Relaxed crystal structures

Ti8Ga4CN3 (P-3m1), relaxed in r2SCAN:
{"group": "P-3m1", "cell": {"a": 3.018, "c": 26.504}, "sites": [["Ti", "2d", "1/3", "2/3", 0.0437], ["Ti", "2d", "1/3", "2/3", 0.2083], ["Ti", "2d", "1/3", "2/3", 0.5432], ["Ti", "2d", "1/3", "2/3", 0.7055], ["Ga", "2d", "1/3", "2/3", 0.3756], ["Ga", "2d", "1/3", "2/3", 0.8736], ["C", "1a", 0, 0, 0], ["N", "1b", 0, 0, 0.5], ["N", "2c", 0, 0, 0.2511]]}
